Relaxed point defects in CdLi4Ge2TeSe6 (C2)

Each is one defect in a periodic cell, named by the atoms that it adds and removes. Nearby atoms may have rearranged, and its site needn't be the most stable one. Unless it was free, the lattice is the bulk crystal's, which may come from another functional.

Cd in place of one Se atom (Cd5Ge8Li16Se23Te4, charge -2), loosely relaxed in r2SCAN:
56
Lattice="1.3459 5.9814 -9.1158 1.3459 -5.9814 -9.1158 -12.8958 0 0.0824" pbc="T T T"
Li -1.23 -0.074 -16.94
Se -3.141 1.353 -16
Ge -5.138 0.145 -15.485
Se -0.551 -1.683 -15.151
Se -6.993 1.428 -14.901
Li -8.805 -0.211 -14.244
Te -10.757 1.654 -13.552
Te -4.417 -1.377 -13.52
Li 0.175 -0.257 -13.221
Li -6.531 -3.17 -13.02
Li -6.79 2.997 -12.854
Se -1.441 1.266 -12.181
Se -8.35 -1.545 -12.106
Ge -10.216 -2.876 -11.582
Ge -3.672 0.598 -11.593
Ge -10.07 3.353 -11.434
Se 0.728 -1.661 -11.228
Se -5.655 -4.512 -11.031
Se -6.655 1.674 -10.752
Li -6.185 -0.746 -10.58
Li -1.114 3.073 -10.495
Li -1.327 -2.927 -10.386
Cd -9.067 1.016 -10.019
Se -3.201 -1.298 -9.917
Se -3.214 4.542 -9.903
Se -9.548 -4.273 -9.787
Cd 1.242 -5.817 -9.206
Cd -11.399 0.142 -9.154
Cd -5.327 3.083 -9.019
Cd -4.921 -3.003 -8.883
Se -0.625 1.657 -8.415
Se -0.758 -4.324 -8.321
Se -7.045 -1.446 -8.237
Se -7.191 4.81 -8.221
Li -2.466 -0.051 -7.877
Li -9.031 -2.988 -7.647
Li -8.934 3.073 -7.648
Se -11.083 -1.617 -7.135
Se -4.464 1.382 -7.097
Se -10.997 4.418 -7.112
Ge -0.001 3.092 -6.639
Ge -0.021 -2.908 -6.532
Ge -6.352 0.075 -6.548
Se -1.91 -1.635 -6
Se -8.202 1.378 -5.983
Li -10.114 -0.139 -5.407
Li -3.745 2.791 -5.12
Li -3.483 -3.264 -4.958
Te -12.147 1.541 -4.564
Te -5.769 -1.491 -4.484
Li -1.468 -0.113 -4.038
Se -9.764 -1.168 -3.251
Se -3.276 1.373 -3.068
Ge -5.148 0.116 -2.494
Se -0.632 -1.379 -2.119
Li -9.018 0.096 -1.277

Cd in place of one Se atom (Cd5Ge8Li16Se23Te4, charge +1, atomic moments summing to 0.6 μB), loosely relaxed in r2SCAN:
56
Lattice="1.3459 5.9814 -9.1158 1.3459 -5.9814 -9.1158 -12.8958 0 0.0824" pbc="T T T"
Li -1.119 0.111 -16.817
Ge -5.062 0.143 -15.511
Se -0.553 -1.628 -15.105
Se -6.924 1.402 -14.733
Li -8.783 -0.277 -14.155
Te -4.385 -1.489 -13.622
Te 1.991 1.418 -13.637
Li -6.499 -3.307 -13.056
Li -0.168 -0.352 -12.968
Se -8.283 -1.727 -12.181
Cd -5.88 2.167 -12.243
Se -1.864 1.265 -12.133
Ge -10.214 -2.887 -11.56
Ge -3.956 0.277 -11.611
Ge -10.107 2.954 -11.571
Se 0.925 4.324 -11.185
Se -5.638 -4.62 -11.074
Se 0.848 -1.556 -11
Li -1.299 -2.908 -10.443
Li -1.145 2.941 -10.434
Li -7.904 -0.321 -10.191
Se -9.507 -4.473 -9.935
Se -3.261 -1.297 -9.904
Se -2.962 4.696 -9.78
Se -9.4 1.622 -9.738
Cd 1.34 -5.954 -9.141
Cd -5.147 -2.919 -9.05
Cd -11.434 0.09 -8.888
Cd -4.985 3.626 -8.595
Se -0.59 -4.302 -8.359
Se -0.585 1.64 -8.31
Se -7.272 4.79 -8.166
Se -7.212 -1.524 -8.128
Li -2.502 -0.01 -7.867
Li -9.128 -3.247 -7.827
Li -8.979 2.915 -7.561
Se -4.516 1.471 -7.294
Se -4.539 -4.544 -6.997
Se -10.968 4.39 -7.006
Se -10.887 -1.641 -6.865
Ge -0.004 3.135 -6.566
Ge 0.046 -2.93 -6.53
Ge -6.367 0.1 -6.485
Se -1.843 -1.673 -6.033
Se -8.418 1.149 -5.85
Li -8.363 -1.905 -5.541
Li -3.634 2.655 -5.228
Li -3.505 -3.306 -5.037
Li -10.331 -0.173 -4.811
Te 0.529 1.576 -4.509
Te -5.673 -1.632 -4.32
Li -1.486 -0.347 -3.948
Se -3.191 1.309 -3.111
Se -9.413 -1.926 -3.026
Ge -5.062 0.099 -2.442
Li -8.919 -0.076 -1.323

Cd in place of one Se atom (Cd5Ge8Li16Se23Te4, charge +3, atomic moments summing to 0.6 μB), loosely relaxed in r2SCAN:
56
Lattice="1.3459 5.9814 -9.1158 1.3459 -5.9814 -9.1158 -12.8958 0 0.0824" pbc="T T T"
Li -1.15 0.09 -17.009
Ge -4.902 0.197 -15.664
Se -0.53 -1.815 -15.445
Se -6.959 1.208 -15.132
Li -7.105 -1.573 -14.886
Li -9.014 0.059 -14.015
Te 1.628 1.431 -13.827
Te -4.278 -1.445 -13.704
Li -0.371 -0.426 -13.353
Li -6.348 2.621 -13.172
Li -6.325 -3.306 -12.936
Se -8.181 -1.669 -12.379
Se -1.816 1.336 -12.294
Ge -10.088 -2.906 -11.775
Ge -3.703 0.152 -11.663
Se 0.963 -1.49 -11.385
Ge -11.175 2.476 -11.293
Se -5.636 1.389 -11.16
Se -5.615 -4.547 -11.014
Se -8.862 2.37 -10.682
Li -1.135 -2.861 -10.594
Li -1.246 3.168 -10.632
Li -7.664 0.007 -10.493
Se -9.471 -4.353 -10.01
Se -3.015 -1.287 -9.936
Se -3.079 4.68 -9.922
Cd 1.308 -5.797 -9.268
Cd -5.002 3.053 -9.189
Cd -5.037 -2.755 -9.094
Cd 1.171 -0.456 -9.013
Se -0.258 1.698 -8.66
Se -0.673 -4.249 -8.517
Se -7.149 -1.283 -8.346
Se -6.951 4.693 -8.307
Cd -9.08 2.904 -8.169
Li -2.382 0.223 -8.027
Li -8.887 -3.124 -7.849
Se -4.436 -4.428 -7.075
Se -4.47 1.441 -7.144
Se -10.929 4.536 -7.066
Se -10.891 -1.833 -6.918
Ge -0.111 -2.9 -6.66
Ge -6.366 0.166 -6.654
Ge 0.109 3.048 -6.728
Se -1.938 -1.536 -6.271
Se -8.249 1.519 -6.042
Li -10.132 0.004 -5.45
Li -3.573 2.686 -5.192
Li -3.63 -3.068 -5.107
Te 0.654 1.494 -4.687
Te -5.847 -1.341 -4.554
Li -1.62 -0.225 -4.201
Se -3.179 1.376 -3.128
Ge -5.069 0.181 -2.518
Se -0.586 -1.364 -2.242
Li -8.899 0.025 -1.248

Cd in place of one Se atom (Cd5Ge8Li16Se23Te4, charge -1, atomic moments summing to 0.6 μB), loosely relaxed in r2SCAN:
56
Lattice="1.3459 5.9814 -9.1158 1.3459 -5.9814 -9.1158 -12.8958 0 0.0824" pbc="T T T"
Li -1.201 -0.016 -16.949
Se -3.139 1.353 -15.983
Ge -5.137 0.138 -15.486
Se -0.546 -1.705 -15.196
Se -6.984 1.435 -14.905
Li -8.794 -0.183 -14.248
Te -10.822 1.661 -13.687
Te -4.418 -1.4 -13.536
Li 0.104 -0.237 -13.289
Li -6.552 -3.153 -13.032
Li -6.732 2.92 -12.83
Se -1.437 1.3 -12.166
Se -8.369 -1.458 -12.058
Ge -3.683 0.586 -11.651
Ge -10.227 -2.83 -11.566
Ge -10.244 3.149 -11.472
Se 0.754 -1.538 -11.233
Se 0.694 4.551 -11.213
Se -5.683 -4.505 -11.044
Se -6.471 1.577 -10.757
Li -6.065 -0.854 -10.564
Li -1.198 3.103 -10.473
Li -1.356 -2.825 -10.446
Cd -8.918 0.865 -10.196
Se -3.272 -1.255 -9.919
Se -3.241 4.58 -9.874
Se -9.553 -4.242 -9.794
Cd 1.268 -5.818 -9.206
Cd -11.407 0.156 -9.141
Cd -5.336 3.116 -8.984
Cd -4.953 -3.03 -8.868
Se -0.735 -4.254 -8.415
Se -0.557 1.675 -8.431
Se -7.071 -1.424 -8.244
Se -7.219 4.808 -8.214
Li -2.506 0.027 -7.91
Li -9.007 -2.984 -7.644
Li -8.911 3.033 -7.617
Se -11.015 -1.547 -7.103
Se -4.508 1.412 -7.056
Se -10.965 4.426 -7.109
Ge -0.025 -2.833 -6.639
Ge 0.037 3.104 -6.638
Ge -6.377 0.07 -6.529
Se -1.9 -1.571 -6.062
Se -8.272 1.309 -5.94
Li -10.113 -0.241 -5.192
Li -3.721 2.782 -5.093
Li -3.454 -3.22 -4.97
Te -5.766 -1.482 -4.471
Te -12.144 1.574 -4.516
Li -1.458 -0.13 -4.043
Se -9.815 -1.404 -3.063
Se -3.257 1.362 -3.046
Ge -5.155 0.132 -2.486
Li -9.037 0.086 -1.253

Cd in place of one Te atom (Cd5Ge8Li16Se24Te3, charge +2), relaxed in r2SCAN:
56
Lattice="1.3459 5.9814 -9.1158 1.3459 -5.9814 -9.1158 -12.8958 0 0.0824" pbc="T T T"
Li -1.321 0.011 -16.883
Ge -5.131 0.139 -15.691
Se -0.582 -1.673 -15.167
Se -7.049 1.316 -15.086
Li -8.665 -0.383 -14.192
Te -4.356 -1.427 -13.687
Cd 0.71 2.567 -13.239
Li -6.502 -3.24 -13.098
Li -6.506 2.696 -13.099
Li -0.266 -0.55 -13.022
Se -1.695 1.37 -12.214
Se -8.221 -1.665 -12.131
Ge -3.699 0.109 -11.666
Ge -10.131 -2.859 -11.572
Ge -10.135 3.097 -11.404
Se -5.532 1.474 -11.154
Se -5.636 -4.524 -11.124
Se 0.883 -1.545 -11.099
Se 0.81 4.404 -11.044
Li -1.178 -2.904 -10.505
Li -7.51 0.031 -10.416
Li -1.236 2.994 -10.308
Se -9.507 -4.371 -9.857
Se -3.031 -1.294 -9.889
Se -3.086 4.662 -9.86
Se -9.471 1.582 -9.769
Cd -5.113 -2.837 -9.126
Cd -5.096 3.124 -9.062
Cd -11.524 0.089 -8.972
Cd -11.541 -5.725 -8.916
Se -0.8 -4.306 -8.38
Se -7.13 -1.311 -8.313
Se -0.645 1.595 -8.28
Se -7.136 4.652 -8.317
Li -8.955 -3.01 -7.77
Li -2.664 0.119 -7.811
Li -8.991 3.043 -7.692
Se -4.598 -4.511 -7.08
Se -11.021 -1.67 -6.959
Se -4.617 1.465 -7.024
Se -11.023 4.445 -7.033
Ge -0.094 -2.843 -6.72
Ge -0.006 3.117 -6.573
Ge -6.504 0.133 -6.539
Se -8.424 1.313 -5.967
Se -1.977 -1.635 -5.946
Li -3.843 -3.239 -5.087
Li -3.619 2.699 -5.093
Li -10.152 -0.253 -5.039
Te -5.832 -1.407 -4.504
Te -12.196 1.573 -4.469
Li -1.387 -0.153 -3.928
Se -9.656 -1.758 -3.084
Se -3.165 1.325 -3.049
Ge -5.096 0.137 -2.492
Li -8.938 0.002 -1.311

Cd in place of one Te atom (Cd5Ge8Li16Se24Te3, charge +4), loosely relaxed in r2SCAN:
56
Lattice="1.3459 5.9814 -9.1158 1.3459 -5.9814 -9.1158 -12.8958 0 0.0824" pbc="T T T"
Li -1.264 -0.102 -16.881
Ge -5.1 0.076 -15.753
Se -0.509 -1.66 -15.074
Se -6.98 1.292 -15.122
Li -8.57 -0.412 -14.221
Li -3.124 2.005 -14.017
Te -4.286 -1.406 -13.682
Li -6.452 -3.199 -13.145
Li 0.068 -0.27 -13.124
Li -6.532 2.541 -13.051
Se -8.121 -1.616 -12.11
Se -1.626 1.364 -12.086
Ge -3.648 0.099 -11.611
Ge -10.029 -2.779 -11.508
Se 0.923 4.438 -11.238
Se -5.616 -4.454 -11.137
Se 0.95 -1.481 -11.12
Se -5.476 1.446 -11.1
Ge -9.964 3.297 -11.062
Li -1.009 -3.033 -10.736
Li -7.443 0.046 -10.391
Se -2.899 -1.423 -9.984
Li -0.887 2.924 -10.027
Se -3.046 4.591 -9.937
Se -9.428 -4.31 -9.812
Se -9.439 1.571 -9.679
Cd -5.034 -2.8 -9.108
Cd -11.447 -5.749 -9.026
Cd -5.058 3.058 -9.02
Cd -11.548 0.091 -8.949
Se -0.786 -4.406 -8.552
Se -7.073 -1.33 -8.321
Se -7.109 4.564 -8.334
Se -0.627 1.506 -8.048
Li -2.722 -0.012 -7.905
Li -8.921 -2.99 -7.735
Li -8.943 2.996 -7.554
Se -4.56 -4.615 -7.204
Ge -0.256 -2.728 -7.108
Se -10.975 4.482 -7.083
Se -4.537 1.423 -6.991
Se -11.109 -1.749 -6.898
Ge -6.452 0.126 -6.584
Ge 0.087 3.173 -6.491
Se -2.155 -1.897 -6.132
Se -8.385 1.207 -5.896
Li -3.582 2.718 -5.064
Li -10.172 -0.3 -4.951
Li -1.321 0.147 -4.898
Te -5.866 -1.467 -4.499
Te -12.039 1.672 -4.416
Cd -3.02 -1.9 -3.43
Se -3.068 1.01 -3.172
Se -9.541 -1.769 -2.993
Ge -5.18 0.137 -2.491
Li -8.874 0.051 -1.252

Cd in place of one Te atom (Cd5Ge8Li16Se24Te3, charge -2), relaxed in r2SCAN:
56
Lattice="1.3459 5.9814 -9.1158 1.3459 -5.9814 -9.1158 -12.8958 0 0.0824" pbc="T T T"
Li -1.249 -0.003 -16.999
Ge -5.129 0.127 -15.579
Se -0.674 -1.754 -15.246
Se -7.036 1.39 -15.022
Li -8.639 -0.306 -14.111
Te -4.452 -1.376 -13.584
Cd 1.261 1.936 -13.356
Li -0.385 -0.733 -13.079
Li -6.462 -3.222 -12.998
Li -6.585 2.803 -12.951
Se -1.096 1.436 -12.444
Se -8.275 -1.676 -12.094
Ge -10.18 -2.92 -11.579
Ge -3.754 0.511 -11.618
Ge -10.096 3.025 -11.521
Se 0.871 -1.554 -11.155
Se 0.933 4.553 -11.081
Se -5.624 -4.552 -11.043
Se -6.02 1.388 -11.022
Li -1.019 3.084 -10.558
Li -1.258 -2.904 -10.508
Li -7.852 -0.012 -10.204
Se -3.081 -1.258 -9.956
Se -3.148 4.534 -9.94
Se -9.519 -4.306 -9.783
Se -9.483 1.785 -9.54
Cd -5.331 3.076 -9.181
Cd 1.26 -5.77 -9.083
Cd -4.949 -2.829 -9.042
Cd -11.468 0.15 -9.022
Se -0.802 -4.28 -8.491
Se -0.641 1.692 -8.422
Se -7.098 -1.408 -8.236
Se -7.205 4.719 -8.245
Li -2.586 0.063 -7.892
Li -9.036 -2.941 -7.693
Li -9.031 3.109 -7.495
Se -11.044 -1.582 -7.075
Se -4.62 1.434 -7.116
Se -4.557 -4.562 -7.015
Se -11.106 4.532 -6.898
Ge -0.056 -2.973 -6.593
Ge -0.049 3.077 -6.597
Ge -6.467 0.098 -6.524
Se -1.9 -1.513 -6.12
Se -8.357 1.291 -5.848
Li -3.839 2.73 -5.151
Li -3.473 -3.186 -5.141
Li -10.146 -0.35 -5.09
Te 0.643 1.505 -4.573
Te -5.752 -1.487 -4.522
Li -1.479 -0.313 -3.954
Se -3.235 1.331 -3.146
Se -9.612 -1.571 -2.985
Ge -5.114 0.099 -2.516
Li -8.988 0.056 -1.237

Cd in place of one Te atom (Cd5Ge8Li16Se24Te3, charge +1, atomic moments summing to 0.6 μB), relaxed in r2SCAN:
56
Lattice="1.3459 5.9814 -9.1158 1.3459 -5.9814 -9.1158 -12.8958 0 0.0824" pbc="T T T"
Li -1.263 0.039 -16.966
Ge -5.087 0.181 -15.694
Se -0.579 -1.625 -15.192
Se -6.992 1.376 -15.082
Li -8.57 -0.346 -14.207
Te -4.331 -1.401 -13.693
Cd 1.239 1.646 -13.307
Li -6.476 -3.207 -13.091
Li -6.514 2.773 -13.075
Li -0.83 -0.811 -12.905
Se -1.755 1.434 -12.261
Se -8.2 -1.614 -12.138
Ge -3.705 0.178 -11.672
Ge -10.143 -2.784 -11.614
Ge -10.195 2.981 -11.349
Se 0.949 -1.287 -11.235
Se -5.597 1.463 -11.16
Se -5.633 -4.499 -11.116
Se 0.812 4.389 -11.072
Li -1.057 -2.846 -10.497
Li -1.188 3.032 -10.354
Li -7.59 0.061 -10.344
Se -9.576 -4.273 -9.865
Se -3.001 -1.264 -9.935
Se -3.101 4.668 -9.916
Se -9.461 1.619 -9.561
Cd 1.281 -5.782 -9.124
Cd -5.058 -2.811 -9.122
Cd -5.152 3.17 -9.13
Cd -11.486 0.047 -8.813
Se -0.798 -4.282 -8.456
Se -7.115 -1.335 -8.295
Se -0.628 1.648 -8.292
Se -7.152 4.712 -8.31
Li -9.02 -2.963 -7.751
Li -2.606 0.09 -7.799
Li -8.995 3.115 -7.578
Se -4.54 -4.498 -7.092
Se -4.633 1.469 -7.115
Se -11.045 4.533 -6.989
Se -11.088 -1.744 -6.875
Ge -0.18 -2.99 -6.565
Ge 0.005 3.145 -6.566
Ge -6.505 0.145 -6.545
Se -1.984 -1.607 -6.01
Se -8.434 1.294 -5.915
Li -3.618 2.662 -5.201
Li -3.755 -3.144 -5.141
Li -10.173 -0.336 -4.98
Te -5.803 -1.379 -4.514
Te -12.223 1.608 -4.456
Li -1.423 -0.28 -3.944
Se -3.144 1.379 -3.098
Se -9.688 -1.806 -2.974
Ge -5.077 0.191 -2.521
Li -9.005 0.058 -1.324

Cd in place of one Ge atom (Cd5Ge7Li16Se24Te4, charge -2), loosely relaxed in r2SCAN:
56
Lattice="1.3459 5.9814 -9.1158 1.3459 -5.9814 -9.1158 -12.8958 0 0.0824" pbc="T T T"
Li -1.256 0.019 -16.854
Ge -5.141 0.057 -15.625
Se -0.573 -1.65 -15.071
Se -7.031 1.344 -15.089
Li -8.677 -0.259 -14.139
Te -4.513 -1.515 -13.724
Te -10.757 1.571 -13.611
Li -6.525 -3.242 -13.119
Li -0.011 -0.171 -13.117
Li -6.644 2.802 -13.039
Se -1.488 1.464 -12.168
Se -8.278 -1.677 -12.119
Ge -10.189 -2.879 -11.57
Ge -10.224 3.164 -11.579
Cd -3.677 0.234 -11.539
Se 0.763 -1.632 -11.195
Se -5.652 -4.533 -11.127
Se -5.9 1.56 -11.106
Se 0.807 4.484 -11.071
Li -1.207 -3.087 -10.381
Li -1.218 3.094 -10.434
Li -7.672 0.068 -10.339
Se -9.503 -4.301 -9.796
Se -9.628 1.677 -9.831
Se -3.15 4.674 -9.845
Se -2.919 -1.508 -9.689
Cd 1.18 0.145 -9.246
Cd -5.258 3.08 -9.159
Cd -4.953 -2.9 -9.043
Cd -11.453 -5.885 -8.943
Se -7.201 4.706 -8.354
Se -0.621 -4.398 -8.268
Se -7.076 -1.378 -8.312
Se -0.748 1.706 -8.319
Li -2.56 -0.085 -7.751
Li -8.973 -2.942 -7.713
Li -8.97 2.994 -7.742
Se -11.025 -1.527 -7.124
Se -4.547 1.395 -7.121
Se -4.588 -4.584 -6.999
Se -10.982 4.37 -6.938
Ge 0.025 -2.864 -6.573
Ge -6.42 0.083 -6.565
Ge -0.039 3.104 -6.544
Se -8.348 1.282 -5.998
Se -1.838 -1.657 -5.915
Li -10.157 -0.239 -5.168
Li -3.783 2.766 -5.162
Li -3.557 -3.316 -5.028
Te 0.672 1.515 -4.552
Te -5.769 -1.489 -4.532
Li -1.433 -0.242 -3.911
Se -9.73 -1.537 -3.088
Se -3.229 1.323 -3.141
Ge -5.123 0.112 -2.52
Li -8.979 0.064 -1.305

Cd in place of one Ge atom (Cd5Ge7Li16Se24Te4, charge -1, atomic moments summing to 0.6 μB), loosely relaxed in r2SCAN:
56
Lattice="1.3459 5.9814 -9.1158 1.3459 -5.9814 -9.1158 -12.8958 0 0.0824" pbc="T T T"
Li -1.269 0.02 -16.852
Ge -5.168 0.087 -15.639
Se -0.574 -1.653 -15.087
Se -7.051 1.363 -15.076
Li -8.713 -0.252 -14.139
Li -2.283 2.615 -14.071
Te -4.507 -1.524 -13.753
Te -10.829 1.569 -13.592
Li -6.537 -3.266 -13.14
Li 0.002 -0.278 -13.1
Li -6.66 2.822 -13.047
Se -8.264 -1.686 -12.141
Se -1.473 1.34 -12.048
Ge -10.166 -2.897 -11.576
Cd -3.787 0.166 -11.563
Ge -10.231 3.175 -11.575
Se 0.804 -1.639 -11.17
Se -5.631 -4.504 -11.124
Se -5.88 1.6 -11.091
Se 0.787 4.494 -11.109
Li -1.15 -3.099 -10.408
Li -7.687 0.06 -10.379
Li -1.197 3.105 -10.388
Se -3.135 4.682 -9.853
Se -9.499 -4.308 -9.795
Se -9.613 1.686 -9.839
Se -2.821 -1.445 -9.68
Cd 1.221 0.14 -9.217
Cd -4.921 -2.88 -9.071
Cd -5.23 3.129 -9.127
Cd -11.469 -5.882 -8.967
Se -7.208 4.717 -8.351
Se -0.647 -4.404 -8.287
Se -7.038 -1.374 -8.346
Se -0.717 1.706 -8.304
Li -8.97 -2.925 -7.726
Li -2.534 -0.003 -7.703
Li -8.979 2.997 -7.74
Se -11.049 -1.541 -7.094
Se -4.548 1.413 -7.122
Se -4.594 -4.562 -6.987
Se -10.977 4.392 -6.954
Ge -0.01 -2.877 -6.587
Ge -6.414 0.084 -6.583
Ge -0.017 3.12 -6.538
Se -8.352 1.26 -6.02
Se -1.921 -1.72 -5.932
Li -10.159 -0.243 -5.156
Li -3.752 2.756 -5.163
Te -5.779 -1.476 -4.523
Te -12.218 1.52 -4.48
Li -1.446 -0.23 -3.969
Se -9.73 -1.542 -3.082
Se -3.219 1.331 -3.148
Ge -5.114 0.125 -2.524
Li -8.972 0.08 -1.305

Ge in place of one Se atom (Cd4Ge9Li16Se23Te4, charge -2), relaxed in r2SCAN:
56
Lattice="1.3459 5.9814 -9.1158 1.3459 -5.9814 -9.1158 -12.8958 0 0.0824" pbc="T T T"
Li -1.243 0.185 -16.62
Ge -5.097 0.148 -15.662
Se -7.108 1.301 -15.274
Se -0.531 -1.668 -15.024
Li -8.727 -0.304 -14.237
Te -4.386 -1.358 -13.64
Te -10.794 1.581 -13.602
Li -7.191 2.615 -13.189
Li 0.096 -0.291 -13.066
Se -8.26 -1.689 -12.212
Se -1.581 1.267 -12.192
Ge -10.163 -2.891 -11.596
Ge -3.678 0.322 -11.617
Ge -10.294 3.197 -11.56
Ge -5.548 1.878 -11.282
Se 0.823 -1.625 -11.107
Se 0.666 4.434 -11.125
Li -7.656 0.187 -10.573
Li -1.278 -3.075 -10.544
Li -1.315 3.003 -10.39
Se -3.058 -1.357 -9.971
Se -9.547 -4.337 -9.824
Se -9.563 1.733 -9.846
Se -2.923 4.799 -9.541
Cd -5.193 -2.798 -9.205
Cd 1.298 -5.856 -9.127
Cd -4.931 3.054 -9.056
Cd -11.515 0.118 -9.04
Se -7.132 -1.189 -8.541
Se -0.689 -4.29 -8.313
Se -0.657 1.636 -8.336
Se -6.999 4.642 -8.287
Li -8.875 -2.849 -7.862
Li -2.591 -0.022 -7.856
Li -8.9 3.036 -7.701
Se -4.462 1.405 -7.108
Se -11.01 4.407 -7.052
Se -4.63 -4.381 -7.029
Se -10.961 -1.545 -7.008
Ge 0.013 -2.829 -6.578
Ge -0.013 3.103 -6.587
Ge -6.314 -0.097 -6.392
Se -8.314 1.312 -6.052
Se -1.898 -1.638 -5.99
Li -3.736 2.692 -5.176
Li -10.063 -0.121 -5.106
Li -3.657 -3.246 -4.972
Te 0.666 1.526 -4.575
Li -1.464 -0.221 -3.984
Li -7.816 2.657 -4.024
Te -6.014 -2.206 -3.831
Se -3.341 1.177 -3.168
Se -9.79 -1.513 -3.019
Ge -5.138 -0.13 -2.355
Se -6.987 1.342 -1.998
Li -8.959 0.026 -1.181

Ge in place of one Se atom (Cd4Ge9Li16Se23Te4, charge -1, atomic moments summing to 0.6 μB), relaxed in r2SCAN:
56
Lattice="1.3459 5.9814 -9.1158 1.3459 -5.9814 -9.1158 -12.8958 0 0.0824" pbc="T T T"
Li -1.228 0.201 -16.589
Ge -5.096 0.147 -15.655
Se -7.108 1.289 -15.272
Se -0.572 -1.71 -15.038
Li -8.723 -0.316 -14.216
Te -4.369 -1.351 -13.641
Te -10.787 1.581 -13.605
Li -7.184 2.644 -13.225
Li -6.409 -3.294 -13.074
Li 0.09 -0.306 -13.104
Se -8.236 -1.708 -12.188
Se -1.558 1.272 -12.189
Ge -10.159 -2.902 -11.593
Ge -3.657 0.339 -11.65
Ge -10.289 3.195 -11.562
Ge -5.52 1.941 -11.348
Se -5.643 -4.652 -11.073
Se 0.829 -1.624 -11.136
Se 0.682 4.437 -11.123
Li -7.688 0.22 -10.614
Li -1.263 -3.05 -10.53
Li -1.294 3.014 -10.389
Se -3.077 -1.325 -9.982
Se -9.546 -4.349 -9.824
Se -9.574 1.724 -9.842
Se -2.91 4.799 -9.516
Cd -5.131 -2.829 -9.184
Cd 1.339 0.112 -9.151
Cd 1.302 -5.866 -9.111
Cd -4.94 3.072 -9.083
Se -7.156 -1.227 -8.557
Se -0.684 -4.29 -8.311
Se -0.685 1.633 -8.337
Se -6.995 4.611 -8.258
Li -8.938 -2.885 -7.857
Li -2.561 -0.066 -7.849
Li -8.924 3.025 -7.708
Se -4.517 1.308 -7.092
Se -4.631 -4.37 -7.003
Se -10.967 -1.537 -7.028
Se -11.021 4.393 -7.031
Ge 0.021 -2.833 -6.58
Ge -6.443 -0.016 -6.58
Ge -0.028 3.088 -6.583
Se -1.887 -1.64 -5.984
Se -8.313 1.302 -5.973
Li -3.77 2.669 -5.162
Li -10.11 -0.169 -5.094
Li -3.604 -3.241 -4.963
Te 0.669 1.52 -4.573
Li -1.458 -0.222 -3.975
Te -5.935 -2.056 -3.903
Se -3.333 1.196 -3.149
Se -9.775 -1.519 -3.007
Ge -5.108 -0.086 -2.303
Li -8.97 0 -1.155

Ge in place of one Te atom (Cd4Ge9Li16Se24Te3, charge -2), relaxed in r2SCAN:
56
Lattice="1.3459 5.9814 -9.1158 1.3459 -5.9814 -9.1158 -12.8958 0 0.0824" pbc="T T T"
Li -1.154 0.043 -16.888
Ge -5.159 0.148 -15.646
Se -0.57 -1.686 -15.125
Se -7.113 1.3 -15.051
Li -8.932 -0.189 -14.098
Ge 1.996 1.467 -13.666
Te -4.427 -1.427 -13.636
Li 0.07 -0.223 -13.173
Li -6.653 2.776 -13.055
Li -6.504 -3.229 -13.025
Se -8.287 -1.685 -12.161
Se -1.699 1.291 -12.234
Ge -10.268 3.006 -11.816
Ge -10.2 -2.888 -11.576
Ge -3.686 0.17 -11.627
Se 0.798 -1.582 -11.171
Se -5.662 -4.56 -11.066
Se -5.665 1.431 -11.139
Se 0.83 4.471 -11.129
Li -1.125 3.047 -10.488
Li -1.171 -2.988 -10.375
Li -7.705 0.041 -10.391
Se -3.058 -1.32 -9.858
Se -9.534 1.704 -9.872
Se -3.094 4.637 -9.877
Se -9.549 -4.3 -9.784
Cd 1.27 -5.865 -9.101
Cd -11.473 0.113 -9.058
Cd -5.16 3.105 -9.125
Cd -5.052 -2.875 -9.045
Se -0.65 1.677 -8.38
Se -0.67 -4.28 -8.285
Se -7.11 -1.342 -8.288
Se -7.153 4.66 -8.303
Li -2.498 0.03 -7.774
Li -9.036 2.989 -7.776
Li -9.072 -2.928 -7.673
Se -4.543 1.43 -7.095
Se -4.55 -4.553 -7.023
Se -11.038 -1.516 -7.024
Se -10.999 4.404 -6.981
Ge -0.002 3.092 -6.585
Ge -6.435 0.121 -6.541
Ge 0.054 -2.979 -6.331
Se -1.887 -1.612 -6.028
Se -8.312 1.361 -5.945
Li -3.536 -3.218 -5.101
Li -10.073 -0.279 -5.093
Li -3.697 2.754 -5.128
Te 0.67 1.5 -4.563
Te -5.769 -1.465 -4.523
Li -1.485 -0.286 -3.95
Se -3.231 1.363 -3.094
Se -9.668 -1.612 -3.025
Ge -5.11 0.123 -2.503
Li -9.057 0.026 -1.274

Ge in place of one Li atom (Cd4Ge9Li15Se24Te4, charge +3), loosely relaxed in r2SCAN:
56
Lattice="1.3459 5.9814 -9.1158 1.3459 -5.9814 -9.1158 -12.8958 0 0.0824" pbc="T T T"
Li -1.181 -0.018 -16.982
Ge -5.111 0.171 -15.686
Se -0.531 -1.625 -15.135
Se -6.956 1.445 -15.1
Li -8.753 -0.067 -14.274
Te -4.443 -1.495 -13.719
Te 1.947 1.466 -13.675
Li -6.513 -3.212 -13.093
Li -0.278 -0.184 -13.084
Li -6.51 2.771 -13.09
Se -2.078 1.391 -12.179
Se -8.315 -1.479 -12.088
Ge -10.156 3.068 -11.692
Ge -3.787 -0.054 -11.647
Ge -10.331 -2.809 -11.488
Se 0.716 -1.47 -11.107
Se 0.892 4.301 -11.06
Se -5.788 1.345 -11.049
Li -1.234 -3.004 -10.426
Li -1.197 2.96 -10.392
Ge -7.671 0.026 -10.341
Se -3.134 4.584 -9.962
Se -9.523 -4.247 -9.83
Se -3.113 -1.352 -9.82
Se -9.48 1.513 -9.771
Cd -5.01 -3.074 -9.212
Cd -11.514 -5.866 -9.009
Cd -5.16 3.251 -8.983
Cd 1.258 -0.036 -8.934
Se -7.114 -1.307 -8.422
Se -0.643 -4.325 -8.347
Se -0.608 1.683 -8.279
Se -7.205 4.734 -8.314
Li -9.087 -2.953 -7.755
Li -2.509 0.051 -7.73
Li -8.928 3.029 -7.679
Se -4.529 -4.575 -7.107
Se -4.551 1.489 -7.094
Se -10.911 4.425 -7.007
Se -10.976 -1.603 -6.864
Ge -0.027 -2.895 -6.564
Ge 0.047 3.182 -6.559
Ge -6.431 0.237 -6.512
Se -1.882 -1.645 -5.971
Se -8.4 1.315 -5.974
Li -3.635 -3.246 -5.187
Li -3.553 2.718 -5.092
Li -10.054 -0.285 -4.944
Te -5.744 -1.465 -4.634
Te -12.106 1.651 -4.438
Li -1.323 -0.308 -3.921
Se -3.131 1.276 -3.087
Se -9.562 -1.734 -2.968
Ge -5.066 0.095 -2.589
Se -7.011 1.364 -2.115
Li -9.025 0.068 -1.302
